Relaxed structures from a DFT study of an adlayer of WCp on W(110)

They can include metastable forms and reference structures, such as a clean host or a free molecule. Learned potentials proposed many of the starting structures, and made any amorphous part.

A slab (C15H15W103), relaxed in rev-vdW-DF2 with the first 50 atoms held:
133
Lattice="13.7347 0 0 -4.5782 12.9492 0 0 0 27.5" pbc="T T F"
W 0 0 6
W 2.747 0 6
W 5.494 0 6
W 8.241 0 6
W 10.988 0 6
W -0.916 2.59 6
W 1.831 2.59 6
W 4.578 2.59 6
W 7.325 2.59 6
W 10.072 2.59 6
W -1.831 5.18 6
W 0.916 5.18 6
W 3.663 5.18 6
W 6.41 5.18 6
W 9.156 5.18 6
W -2.747 7.769 6
W 0 7.769 6
W 2.747 7.769 6
W 5.494 7.769 6
W 8.241 7.769 6
W -3.663 10.359 6
W -0.916 10.359 6
W 1.831 10.359 6
W 4.578 10.359 6
W 7.325 10.359 6
W 0.916 1.295 8.243
W 3.663 1.295 8.243
W 6.41 1.295 8.243
W 9.157 1.295 8.243
W 11.903 1.295 8.243
W 0 3.885 8.243
W 2.747 3.885 8.243
W 5.494 3.885 8.243
W 8.241 3.885 8.243
W 10.988 3.885 8.243
W -0.916 6.475 8.243
W 1.831 6.475 8.243
W 4.578 6.475 8.243
W 7.325 6.475 8.243
W 10.072 6.475 8.243
W -1.831 9.064 8.243
W 0.916 9.064 8.243
W 3.663 9.064 8.243
W 6.409 9.064 8.243
W 9.157 9.064 8.243
W -2.747 11.654 8.243
W 0 11.654 8.243
W 2.747 11.654 8.243
W 5.494 11.654 8.243
W 8.241 11.654 8.243
W 2.739 0.003 10.483
W 5.485 0.014 10.489
W 8.233 0.006 10.492
W 13.725 0.01 10.494
W 1.808 2.608 10.503
W 4.571 2.592 10.483
W 7.316 2.591 10.488
W 10.072 2.556 10.493
W 12.804 2.592 10.512
W 9.163 5.148 10.487
W 11.892 5.146 10.49
W 0.904 5.194 10.481
W 3.643 5.189 10.495
W 6.414 5.182 10.478
W 0.024 7.789 10.459
W 2.753 7.78 10.507
W 5.482 7.774 10.501
W 8.247 7.761 10.489
W 10.984 7.769 10.481
W 7.332 10.349 10.479
W -3.661 10.359 10.485
W -0.903 10.378 10.468
W 1.862 10.383 10.47
W 4.579 10.361 10.481
W 6.4 12.922 10.458
W 9.128 1.278 12.637
W 2.761 3.877 12.639
W -0.889 6.516 12.588
W 6.45 9.056 12.629
W 5.496 11.643 12.619
W 8.252 11.624 12.631
W 2.74 11.663 12.639
W 11.858 1.248 12.724
W 0.937 1.287 12.676
W 3.653 1.314 12.662
W 6.393 1.303 12.671
W 5.483 3.876 12.655
W 8.201 3.871 12.656
W 4.611 6.431 12.662
W 7.307 6.471 12.65
W 10.046 6.451 12.728
W -1.83 9.131 12.705
W 0.898 9.135 12.662
W 9.178 9.051 12.714
W -2.765 11.687 12.653
W -0.015 11.692 12.65
W 0.017 3.902 12.827
W 10.918 3.882 12.8
W 1.84 6.49 12.802
W 3.647 9.095 12.781
C -0.279 2.223 14.469
C 3.452 7.196 14.518
W 0.037 7.731 14.623
W -1.679 5.289 14.66
H 0.485 1.464 14.812
C 12.009 1.828 14.771
H 4.342 6.52 14.753
W -2.645 7.768 14.791
C 3.631 8.597 15.005
C 2.152 6.685 15.144
C -0.066 3.573 15.174
H 4.624 9.01 15.215
C 11.394 3.082 15.34
H 11.911 0.957 15.444
H 2.148 5.66 15.527
H 0.928 3.781 15.579
H 8.512 9.182 15.741
H 10.419 2.985 15.826
C 2.553 8.899 15.872
C -1.251 3.802 16.042
C 1.705 7.779 16.055
C 9.404 8.739 16.182
H -2.9 10.465 16.233
C -3.107 9.42 16.449
H 2.457 9.837 16.42
H 8.789 6.609 16.506
C 9.546 7.384 16.596
H 1.166 7.602 16.996
C -2.191 8.477 17.006
H -1.193 3.962 17.125
C 10.868 7.211 17.102
H -1.197 8.705 17.384
H 11.269 6.309 17.558

A slab (C15H15W103), relaxed in rev-vdW-DF2 with the first 50 atoms held:
133
Lattice="13.7347 0 0 -4.5782 12.9492 0 0 0 27.5" pbc="T T F"
W 0 0 6
W 2.747 0 6
W 5.494 0 6
W 8.241 0 6
W 10.988 0 6
W -0.916 2.59 6
W 1.831 2.59 6
W 4.578 2.59 6
W 7.325 2.59 6
W 10.072 2.59 6
W -1.831 5.18 6
W 0.916 5.18 6
W 3.663 5.18 6
W 6.41 5.18 6
W 9.156 5.18 6
W -2.747 7.769 6
W 0 7.769 6
W 2.747 7.769 6
W 5.494 7.769 6
W 8.241 7.769 6
W -3.663 10.359 6
W -0.916 10.359 6
W 1.831 10.359 6
W 4.578 10.359 6
W 7.325 10.359 6
W 0.916 1.295 8.243
W 3.663 1.295 8.243
W 6.41 1.295 8.243
W 9.157 1.295 8.243
W 11.903 1.295 8.243
W 0 3.885 8.243
W 2.747 3.885 8.243
W 5.494 3.885 8.243
W 8.241 3.885 8.243
W 10.988 3.885 8.243
W -0.916 6.475 8.243
W 1.831 6.475 8.243
W 4.578 6.475 8.243
W 7.325 6.475 8.243
W 10.072 6.475 8.243
W -1.831 9.064 8.243
W 0.916 9.064 8.243
W 3.663 9.064 8.243
W 6.409 9.064 8.243
W 9.157 9.064 8.243
W -2.747 11.654 8.243
W 0 11.654 8.243
W 2.747 11.654 8.243
W 5.494 11.654 8.243
W 8.241 11.654 8.243
W -0.002 0.005 10.48
W 2.744 0.005 10.483
W 5.494 0 10.492
W 10.991 -0.001 10.488
W 1.816 2.601 10.487
W 4.573 2.591 10.484
W 7.31 2.575 10.471
W 10.049 2.575 10.474
W 12.803 2.601 10.502
W -1.826 5.176 10.498
W 0.901 5.19 10.504
W 3.658 5.181 10.48
W 6.407 5.171 10.491
W 9.151 5.158 10.483
W -2.727 7.781 10.482
W 0.007 7.794 10.476
W 2.749 7.766 10.488
W 5.502 7.765 10.49
W 8.246 7.767 10.496
W -3.654 10.364 10.491
W -0.906 10.378 10.471
W 1.843 10.362 10.491
W 4.586 10.354 10.491
W 7.333 10.353 10.49
W 3.663 12.938 10.491
W 0.9 1.296 12.63
W 6.407 1.294 12.64
W 9.155 1.275 12.637
W 11.891 1.268 12.643
W 2.744 3.9 12.631
W 5.47 3.882 12.634
W 1.854 6.497 12.646
W 4.59 6.473 12.649
W 0.937 9.072 12.636
W 8.248 11.644 12.649
W -2.751 11.676 12.633
W -0.001 11.657 12.639
W 3.65 1.304 12.651
W 8.232 3.868 12.709
W 10.938 3.853 12.735
W -0.9 6.524 12.74
W 7.321 6.457 12.731
W 10.063 6.484 12.662
W -1.816 9.074 12.708
W 3.682 9.068 12.663
W 6.424 9.056 12.657
W 9.172 9.075 12.729
W 5.497 11.637 12.663
W 2.752 11.65 12.667
W -0.023 3.908 12.773
H 0.827 3.388 14.651
W 11.874 5.177 14.794
W 9.116 5.391 14.801
W 10.815 7.735 14.802
H 7.014 3.141 15.339
C 0.018 3.87 15.287
H -1.032 10.149 15.405
H -3.692 10.665 15.48
H 12.304 2.177 15.577
H 6.179 5.705 15.609
H 0.965 5.837 15.816
C -1.073 3.157 15.886
C 7.537 3.935 15.867
C -1.789 9.543 15.894
C 0.196 5.094 16.018
C 7.094 5.284 16.021
C -3.187 9.826 15.953
H 9.347 2.878 16.638
C 8.756 3.789 16.587
C -1.551 8.367 16.664
H -0.576 7.916 16.821
C 9.93 8.83 16.754
C 12.134 3.964 16.916
C 8.035 5.961 16.85
C -0.818 5.157 17.004
H 8.869 8.789 16.983
C 9.054 5.035 17.203
H 7.957 6.989 17.182
C -2.797 7.934 17.203
H 11.307 3.695 17.566
H -0.955 5.948 17.734
H 9.901 5.243 17.845
H 10.783 7.082 17.855

A slab (C15H15W103), relaxed in rev-vdW-DF2 with the first 50 atoms held:
133
Lattice="13.7347 0 0 -4.5782 12.9492 0 0 0 27.5" pbc="T T F"
W 0 0 6
W 2.747 0 6
W 5.494 0 6
W 8.241 0 6
W 10.988 0 6
W -0.916 2.59 6
W 1.831 2.59 6
W 4.578 2.59 6
W 7.325 2.59 6
W 10.072 2.59 6
W -1.831 5.18 6
W 0.916 5.18 6
W 3.663 5.18 6
W 6.41 5.18 6
W 9.156 5.18 6
W -2.747 7.769 6
W 0 7.769 6
W 2.747 7.769 6
W 5.494 7.769 6
W 8.241 7.769 6
W -3.663 10.359 6
W -0.916 10.359 6
W 1.831 10.359 6
W 4.578 10.359 6
W 7.325 10.359 6
W 0.916 1.295 8.243
W 3.663 1.295 8.243
W 6.41 1.295 8.243
W 9.157 1.295 8.243
W 11.903 1.295 8.243
W 0 3.885 8.243
W 2.747 3.885 8.243
W 5.494 3.885 8.243
W 8.241 3.885 8.243
W 10.988 3.885 8.243
W -0.916 6.475 8.243
W 1.831 6.475 8.243
W 4.578 6.475 8.243
W 7.325 6.475 8.243
W 10.072 6.475 8.243
W -1.831 9.064 8.243
W 0.916 9.064 8.243
W 3.663 9.064 8.243
W 6.409 9.064 8.243
W 9.157 9.064 8.243
W -2.747 11.654 8.243
W 0 11.654 8.243
W 2.747 11.654 8.243
W 5.494 11.654 8.243
W 8.241 11.654 8.243
W 2.74 0.003 10.483
W 5.485 0.014 10.49
W 8.233 0.005 10.492
W 13.725 0.01 10.494
W 1.809 2.608 10.502
W 4.572 2.592 10.483
W 7.316 2.591 10.488
W 10.072 2.556 10.492
W 12.805 2.592 10.512
W 9.162 5.148 10.485
W 11.893 5.146 10.489
W 0.904 5.195 10.481
W 3.643 5.189 10.495
W 6.413 5.182 10.478
W 0.023 7.789 10.459
W 2.753 7.78 10.507
W 5.482 7.774 10.501
W 8.247 7.761 10.489
W 10.984 7.769 10.481
W 7.332 10.349 10.479
W -3.661 10.359 10.486
W -0.903 10.377 10.469
W 1.861 10.383 10.47
W 4.579 10.361 10.481
W 6.399 12.922 10.458
W 9.129 1.278 12.637
W 2.762 3.877 12.639
W -0.89 6.514 12.589
W 7.307 6.471 12.649
W 6.451 9.056 12.629
W 5.496 11.643 12.619
W 8.252 11.627 12.63
W 2.74 11.663 12.639
W 11.858 1.249 12.726
W 0.938 1.287 12.676
W 3.654 1.314 12.661
W 6.394 1.303 12.671
W 5.483 3.876 12.655
W 8.2 3.871 12.655
W 4.61 6.432 12.662
W 10.045 6.45 12.725
W -1.831 9.13 12.707
W 0.896 9.134 12.663
W 9.181 9.056 12.714
W -2.764 11.687 12.654
W -0.015 11.692 12.651
W 0.017 3.901 12.825
W 10.918 3.881 12.796
W 1.839 6.491 12.803
W 3.646 9.095 12.78
C -0.273 2.222 14.469
C 3.452 7.197 14.519
W 0.032 7.726 14.623
W -1.682 5.282 14.659
H 0.494 1.465 14.81
C 12.017 1.823 14.775
H 4.341 6.521 14.754
W -2.658 7.753 14.789
C 3.631 8.599 15.005
C 2.152 6.687 15.145
C -0.061 3.572 15.175
H 4.624 9.011 15.215
H 11.923 0.948 15.443
C 11.402 3.072 15.353
H 2.149 5.664 15.531
H 0.934 3.785 15.574
H 8.72 9.528 15.715
H 10.428 2.974 15.839
C 2.552 8.903 15.869
C -1.243 3.798 16.046
C 1.702 7.784 16.052
H 8.492 6.884 16.212
C 9.484 8.893 16.162
C 9.359 7.5 16.435
H 2.455 9.842 16.415
H -2.558 10.324 16.493
C -2.958 9.318 16.585
C 10.587 7.049 17.005
H 1.165 7.61 16.994
H -1.182 3.976 17.125
C -2.268 8.183 17.102
H 10.786 6.052 17.391
H -1.286 8.188 17.568

A slab (C15H15W103), relaxed in rev-vdW-DF2 with the first 50 atoms held:
133
Lattice="13.7347 0 0 -4.5782 12.9492 0 0 0 27.5" pbc="T T F"
W 0 0 6
W 2.747 0 6
W 5.494 0 6
W 8.241 0 6
W 10.988 0 6
W -0.916 2.59 6
W 1.831 2.59 6
W 4.578 2.59 6
W 7.325 2.59 6
W 10.072 2.59 6
W -1.831 5.18 6
W 0.916 5.18 6
W 3.663 5.18 6
W 6.41 5.18 6
W 9.156 5.18 6
W -2.747 7.769 6
W 0 7.769 6
W 2.747 7.769 6
W 5.494 7.769 6
W 8.241 7.769 6
W -3.663 10.359 6
W -0.916 10.359 6
W 1.831 10.359 6
W 4.578 10.359 6
W 7.325 10.359 6
W 0.916 1.295 8.243
W 3.663 1.295 8.243
W 6.41 1.295 8.243
W 9.157 1.295 8.243
W 11.903 1.295 8.243
W 0 3.885 8.243
W 2.747 3.885 8.243
W 5.494 3.885 8.243
W 8.241 3.885 8.243
W 10.988 3.885 8.243
W -0.916 6.475 8.243
W 1.831 6.475 8.243
W 4.578 6.475 8.243
W 7.325 6.475 8.243
W 10.072 6.475 8.243
W -1.831 9.064 8.243
W 0.916 9.064 8.243
W 3.663 9.064 8.243
W 6.409 9.064 8.243
W 9.157 9.064 8.243
W -2.747 11.654 8.243
W 0 11.654 8.243
W 2.747 11.654 8.243
W 5.494 11.654 8.243
W 8.241 11.654 8.243
W 2.742 0.008 10.488
W 5.491 0.004 10.487
W 1.819 2.591 10.488
W 4.563 2.6 10.494
W 7.327 2.593 10.483
W 10.07 2.567 10.479
W 12.796 2.573 10.47
W 0.932 5.192 10.473
W 3.667 5.184 10.507
W 6.397 5.187 10.499
W 9.167 5.171 10.502
W 11.896 5.183 10.488
W -2.74 7.761 10.497
W 0.018 7.788 10.466
W 2.777 7.785 10.474
W 5.497 7.777 10.482
W 8.248 7.759 10.485
W -3.661 10.356 10.483
W -0.919 10.358 10.486
W 1.828 10.371 10.49
W 4.575 10.363 10.494
W 7.325 10.357 10.489
W 3.656 12.945 10.492
W 6.399 12.933 10.478
W 9.146 12.943 10.494
W 3.652 1.277 12.641
W 9.144 1.289 12.645
W 0.009 3.889 12.609
W 7.352 6.467 12.621
W -1.83 9.088 12.643
W 0.908 9.093 12.644
W 3.661 9.078 12.641
W 6.418 9.058 12.642
W 9.171 9.062 12.63
W 8.239 11.637 12.649
W 0.898 1.274 12.703
W 6.396 1.284 12.658
W 11.896 1.286 12.717
W 5.523 3.839 12.661
W 10.969 3.833 12.735
W 8.218 3.872 12.652
W -0.898 6.514 12.72
W 1.811 6.528 12.671
W -2.758 11.653 12.65
W -0.005 11.667 12.663
W 2.742 11.66 12.671
W 5.496 11.659 12.65
W 2.751 3.898 12.81
W 4.557 6.499 12.773
W 10.098 6.461 12.755
C 4.378 4.613 14.522
W 0.927 5.052 14.644
W -0.65 2.692 14.79
H 5.271 3.941 14.754
W -1.803 5.146 14.796
H 9.451 7.141 14.861
C 4.541 6.011 15.018
C 3.084 4.088 15.143
H 5.526 6.455 15.198
H 0.681 0.026 15.534
H 3.095 3.058 15.51
C 10.203 6.614 15.489
H 11.709 0.048 15.645
H -1.896 8.14 15.678
C 3.462 6.299 15.884
C 0.067 0.791 16.006
H 9.14 4.707 16.005
C -2.322 7.19 15.991
C 12.373 0.805 16.055
C 2.615 5.175 16.053
C 9.983 5.374 16.169
H 3.357 7.236 16.434
C 0.544 1.933 16.712
C 11.976 1.964 16.785
H 1.588 2.19 16.872
C -1.767 6.284 16.93
H 10.947 2.252 16.985
H 2.076 4.993 16.995
C 11.076 5.166 17.046
C -0.582 2.653 17.199
H -0.854 6.437 17.501
H 11.189 4.33 17.727
H -0.536 3.562 17.79

A slab (C20H20W104), relaxed in rev-vdW-DF2 with the first 50 atoms held:
144
Lattice="13.7347 0 0 -4.5782 12.9492 0 0 0 27.5" pbc="T T F"
W 0 0 6
W 2.747 0 6
W 5.494 0 6
W 8.241 0 6
W 10.988 0 6
W -0.916 2.59 6
W 1.831 2.59 6
W 4.578 2.59 6
W 7.325 2.59 6
W 10.072 2.59 6
W -1.831 5.18 6
W 0.916 5.18 6
W 3.663 5.18 6
W 6.41 5.18 6
W 9.156 5.18 6
W -2.747 7.769 6
W 0 7.769 6
W 2.747 7.769 6
W 5.494 7.769 6
W 8.241 7.769 6
W -3.663 10.359 6
W -0.916 10.359 6
W 1.831 10.359 6
W 4.578 10.359 6
W 7.325 10.359 6
W 0.916 1.295 8.243
W 3.663 1.295 8.243
W 6.41 1.295 8.243
W 9.157 1.295 8.243
W 11.903 1.295 8.243
W 0 3.885 8.243
W 2.747 3.885 8.243
W 5.494 3.885 8.243
W 8.241 3.885 8.243
W 10.988 3.885 8.243
W -0.916 6.475 8.243
W 1.831 6.475 8.243
W 4.578 6.475 8.243
W 7.325 6.475 8.243
W 10.072 6.475 8.243
W -1.831 9.064 8.243
W 0.916 9.064 8.243
W 3.663 9.064 8.243
W 6.409 9.064 8.243
W 9.157 9.064 8.243
W -2.747 11.654 8.243
W 0 11.654 8.243
W 2.747 11.654 8.243
W 5.494 11.654 8.243
W 8.241 11.654 8.243
W 0.002 -0.001 10.482
W 2.747 0 10.482
W 5.487 0.007 10.487
W 10.996 0.004 10.49
W 1.825 2.598 10.481
W 4.571 2.599 10.481
W 7.307 2.577 10.467
W 10.042 2.574 10.481
W 12.806 2.591 10.497
W 0.89 5.178 10.493
W 3.636 5.201 10.498
W 6.409 5.178 10.487
W 9.149 5.163 10.491
W 11.877 5.165 10.467
W -2.732 7.77 10.479
W 0.021 7.781 10.509
W 2.734 7.776 10.509
W 5.487 7.771 10.492
W 8.245 7.764 10.498
W -3.653 10.353 10.488
W -0.882 10.368 10.483
W 1.863 10.367 10.489
W 4.603 10.376 10.452
W 7.338 10.352 10.481
W 3.659 12.947 10.492
W 0.9 1.29 12.635
W 6.402 1.309 12.639
W 9.158 1.277 12.646
W 2.725 3.881 12.634
W 5.461 3.883 12.626
W 6.45 9.072 12.627
W 5.506 11.649 12.632
W -2.738 11.674 12.639
W 2.748 11.679 12.634
W 8.261 11.65 12.649
W 3.65 1.308 12.661
W 11.893 1.266 12.654
W 10.935 3.831 12.729
W -0.016 3.858 12.698
W 8.231 3.867 12.709
W -0.948 6.408 12.661
W 4.6 6.455 12.66
W 7.331 6.472 12.718
W 10.059 6.516 12.714
W -1.819 9.107 12.712
W 3.696 9.118 12.704
W 9.173 9.083 12.713
W -0.002 11.705 12.651
W 1.805 6.472 12.833
W 0.882 9.133 12.794
C 3.311 7.328 14.436
W -0.091 7.659 14.712
C 3.215 8.823 14.747
W 11.873 5.046 14.84
W 9.158 5.313 14.805
H 4.272 6.842 14.781
W -2.717 7.797 14.891
H 0.85 3.549 15.153
H 6.554 3.556 15.206
C 2.106 6.69 15.152
H 12.385 1.99 15.349
C 1.819 8.99 15.299
H 6.295 6.254 15.413
H 3.994 9.193 15.438
H -3.195 10.817 15.42
H 2.244 5.678 15.544
C -0.058 3.786 15.721
C 12.525 2.95 15.842
C 7.206 4.23 15.759
H 1.609 9.947 15.788
C 7.064 5.644 15.887
C 1.518 7.733 16.031
C -2.931 9.914 15.965
H -0.7 10.019 16.015
C -1.607 9.465 16.255
H 8.799 9.108 16.519
H 8.671 2.808 16.637
C 8.311 3.831 16.554
C -0.24 4.902 16.596
C 9.881 9.01 16.559
C 11.631 3.562 16.753
H 0.484 5.68 16.805
C 8.071 6.109 16.774
C -1.712 8.263 17.03
H 10.688 3.139 17.073
H 8.176 7.132 17.113
H 1.487 7.659 17.126
C -1.507 4.768 17.222
C 8.844 4.985 17.191
C 10.633 7.975 17.197
H -0.893 7.733 17.509
H 10.236 7.15 17.773
H 9.663 5 17.901
H -1.923 5.452 17.956

A slab (C20H20W104), relaxed in rev-vdW-DF2 with the first 50 atoms held:
144
Lattice="13.7347 0 0 -4.5782 12.9492 0 0 0 27.5" pbc="T T F"
W 0 0 6
W 2.747 0 6
W 5.494 0 6
W 8.241 0 6
W 10.988 0 6
W -0.916 2.59 6
W 1.831 2.59 6
W 4.578 2.59 6
W 7.325 2.59 6
W 10.072 2.59 6
W -1.831 5.18 6
W 0.916 5.18 6
W 3.663 5.18 6
W 6.41 5.18 6
W 9.156 5.18 6
W -2.747 7.769 6
W 0 7.769 6
W 2.747 7.769 6
W 5.494 7.769 6
W 8.241 7.769 6
W -3.663 10.359 6
W -0.916 10.359 6
W 1.831 10.359 6
W 4.578 10.359 6
W 7.325 10.359 6
W 0.916 1.295 8.243
W 3.663 1.295 8.243
W 6.41 1.295 8.243
W 9.157 1.295 8.243
W 11.903 1.295 8.243
W 0 3.885 8.243
W 2.747 3.885 8.243
W 5.494 3.885 8.243
W 8.241 3.885 8.243
W 10.988 3.885 8.243
W -0.916 6.475 8.243
W 1.831 6.475 8.243
W 4.578 6.475 8.243
W 7.325 6.475 8.243
W 10.072 6.475 8.243
W -1.831 9.064 8.243
W 0.916 9.064 8.243
W 3.663 9.064 8.243
W 6.409 9.064 8.243
W 9.157 9.064 8.243
W -2.747 11.654 8.243
W 0 11.654 8.243
W 2.747 11.654 8.243
W 5.494 11.654 8.243
W 8.241 11.654 8.243
W 5.489 0.006 10.487
W 13.723 0.005 10.496
W 1.823 2.6 10.48
W 4.566 2.592 10.466
W 7.294 2.584 10.471
W 10.051 2.561 10.479
W 12.807 2.59 10.491
W 0.895 5.18 10.488
W 3.648 5.188 10.5
W 6.417 5.18 10.499
W 9.143 5.161 10.496
W 11.877 5.162 10.467
W -2.73 7.78 10.469
W 0.027 7.786 10.504
W 2.737 7.777 10.505
W 5.489 7.774 10.492
W 8.244 7.766 10.498
W -3.656 10.357 10.491
W -0.884 10.37 10.486
W 1.863 10.366 10.494
W 4.6 10.377 10.458
W 7.338 10.353 10.487
W -1.83 12.947 10.481
W 3.66 12.944 10.485
W 6.416 12.941 10.476
W 0.957 1.272 12.612
W 6.398 1.283 12.628
W 9.141 1.254 12.62
W 2.746 3.878 12.629
W -0.934 6.438 12.627
W 4.541 6.495 12.621
W 6.448 9.081 12.621
W 2.751 11.671 12.639
W 5.512 11.657 12.634
W 3.663 1.312 12.652
W 8.221 3.812 12.718
W 10.951 3.817 12.691
W 0.006 3.875 12.713
W 5.489 3.914 12.72
W 10.053 6.535 12.672
W -1.821 9.111 12.722
W 3.686 9.129 12.735
W 9.181 9.098 12.709
W -2.732 11.667 12.655
W -0.001 11.697 12.659
W 8.272 11.66 12.659
W 11.911 1.321 12.766
W 1.793 6.472 12.835
W 7.312 6.492 12.775
W 0.886 9.133 12.787
C 3.304 7.279 14.469
H 12.284 1.401 14.647
H 5.5 4.235 14.639
C 6.699 4.5 14.592
C 12.112 2.633 14.732
H 0.634 3.103 14.697
W 9.239 5.211 14.729
W -0.071 7.662 14.707
W 11.847 5.119 14.786
H 4.249 6.766 14.803
H 6.378 6.779 14.826
C 3.243 8.768 14.796
W -2.687 7.722 14.896
C -0.385 3.393 15.07
C 7.016 5.896 15.068
C 2.085 6.648 15.175
H 7.577 2.593 15.444
C 1.874 8.955 15.389
C 7.567 3.681 15.473
H 4.05 9.119 15.465
H 2.188 5.626 15.55
H -3.117 10.668 15.613
C 11.175 3.071 15.78
H 10.169 2.667 15.874
H 1.667 9.912 15.876
C 1.519 7.691 16.06
C -2.929 9.726 16.121
C -0.542 4.071 16.343
C 7.725 5.836 16.334
H -0.699 9.734 16.333
H 8.74 8.942 16.474
C -1.641 9.198 16.46
C 8.039 4.472 16.577
C 9.814 8.816 16.585
C 11.863 3.842 16.776
H 0.245 4.579 16.895
H 7.868 6.671 17.014
H 1.36 7.568 17.138
C 10.487 7.714 17.2
C -1.845 7.959 17.153
H 8.546 4.078 17.457
H -1.077 7.34 17.608
H 11.422 4.205 17.704
H 10.022 6.847 17.657

A slab (C20H20W104), relaxed in rev-vdW-DF2 with the first 50 atoms held:
144
Lattice="13.7347 0 0 -4.5782 12.9492 0 0 0 27.5" pbc="T T F"
W 0 0 6
W 2.747 0 6
W 5.494 0 6
W 8.241 0 6
W 10.988 0 6
W -0.916 2.59 6
W 1.831 2.59 6
W 4.578 2.59 6
W 7.325 2.59 6
W 10.072 2.59 6
W -1.831 5.18 6
W 0.916 5.18 6
W 3.663 5.18 6
W 6.41 5.18 6
W 9.156 5.18 6
W -2.747 7.769 6
W 0 7.769 6
W 2.747 7.769 6
W 5.494 7.769 6
W 8.241 7.769 6
W -3.663 10.359 6
W -0.916 10.359 6
W 1.831 10.359 6
W 4.578 10.359 6
W 7.325 10.359 6
W 0.916 1.295 8.243
W 3.663 1.295 8.243
W 6.41 1.295 8.243
W 9.157 1.295 8.243
W 11.903 1.295 8.243
W 0 3.885 8.243
W 2.747 3.885 8.243
W 5.494 3.885 8.243
W 8.241 3.885 8.243
W 10.988 3.885 8.243
W -0.916 6.475 8.243
W 1.831 6.475 8.243
W 4.578 6.475 8.243
W 7.325 6.475 8.243
W 10.072 6.475 8.243
W -1.831 9.064 8.243
W 0.916 9.064 8.243
W 3.663 9.064 8.243
W 6.409 9.064 8.243
W 9.157 9.064 8.243
W -2.747 11.654 8.243
W 0 11.654 8.243
W 2.747 11.654 8.243
W 5.494 11.654 8.243
W 8.241 11.654 8.243
W 2.748 0 10.482
W 5.488 0.008 10.489
W 13.721 0.006 10.496
W 1.823 2.6 10.481
W 4.569 2.588 10.467
W 7.299 2.585 10.476
W 10.054 2.563 10.484
W 12.808 2.59 10.493
W 0.899 5.181 10.491
W 3.653 5.181 10.491
W 6.423 5.177 10.499
W 9.148 5.162 10.504
W 11.88 5.164 10.475
W -2.733 7.778 10.468
W 0.021 7.777 10.478
W 2.749 7.777 10.5
W 5.492 7.773 10.496
W 8.246 7.763 10.502
W -3.663 10.357 10.489
W -0.899 10.377 10.472
W 1.862 10.374 10.476
W 4.585 10.367 10.485
W 7.332 10.352 10.491
W 3.662 12.943 10.487
W 6.411 12.936 10.48
W 9.139 1.25 12.62
W 0.959 1.271 12.614
W 6.401 1.275 12.63
W 2.75 3.873 12.618
W -0.899 6.474 12.635
W 4.559 6.469 12.605
W 6.456 9.073 12.619
W 2.742 11.65 12.644
W 3.662 1.31 12.656
W 8.238 3.809 12.731
W 10.969 3.824 12.695
W 0.011 3.883 12.725
W 5.494 3.905 12.714
W 10.065 6.541 12.686
W -1.832 9.118 12.714
W 0.882 9.118 12.676
W 9.179 9.099 12.711
W -2.742 11.668 12.658
W -0.014 11.682 12.655
W 5.505 11.652 12.651
W 8.267 11.658 12.655
W 11.91 1.315 12.762
W 1.812 6.498 12.816
W 7.326 6.485 12.786
W 3.643 9.1 12.784
C 3.435 7.185 14.51
C 6.711 4.497 14.571
H 12.244 1.44 14.674
C 12.095 2.663 14.682
H 0.628 3.084 14.711
H 5.528 4.225 14.651
H 4.301 6.479 14.717
W -0.001 7.725 14.659
W 9.3 5.197 14.76
W 11.893 5.192 14.8
H 6.412 6.781 14.831
W -2.632 7.756 14.907
C 3.631 8.574 15.021
C -0.391 3.407 15.054
C 7.047 5.891 15.056
C 2.136 6.674 15.143
H 4.626 9.001 15.193
H 7.593 2.583 15.405
C 7.6 3.672 15.429
H 2.133 5.643 15.51
H -2.924 10.72 15.602
C 11.133 3.169 15.7
H 10.133 2.748 15.796
C 2.569 8.872 15.902
C 1.703 7.76 16.067
C -2.814 9.771 16.12
C -0.551 4.055 16.344
C 7.744 5.816 16.326
H 8.799 9.109 16.397
H -0.595 9.643 16.408
C 9.86 8.923 16.549
C -1.573 9.163 16.501
H 2.488 9.803 16.465
C 8.06 4.45 16.553
C 11.838 3.877 16.744
H 0.245 4.514 16.927
H 7.873 6.643 17.018
H 1.193 7.571 17.022
C 10.443 7.793 17.204
C -1.879 7.949 17.201
H 8.554 4.042 17.434
H 9.913 6.957 17.645
H 11.394 4.222 17.676
H -1.168 7.274 17.669
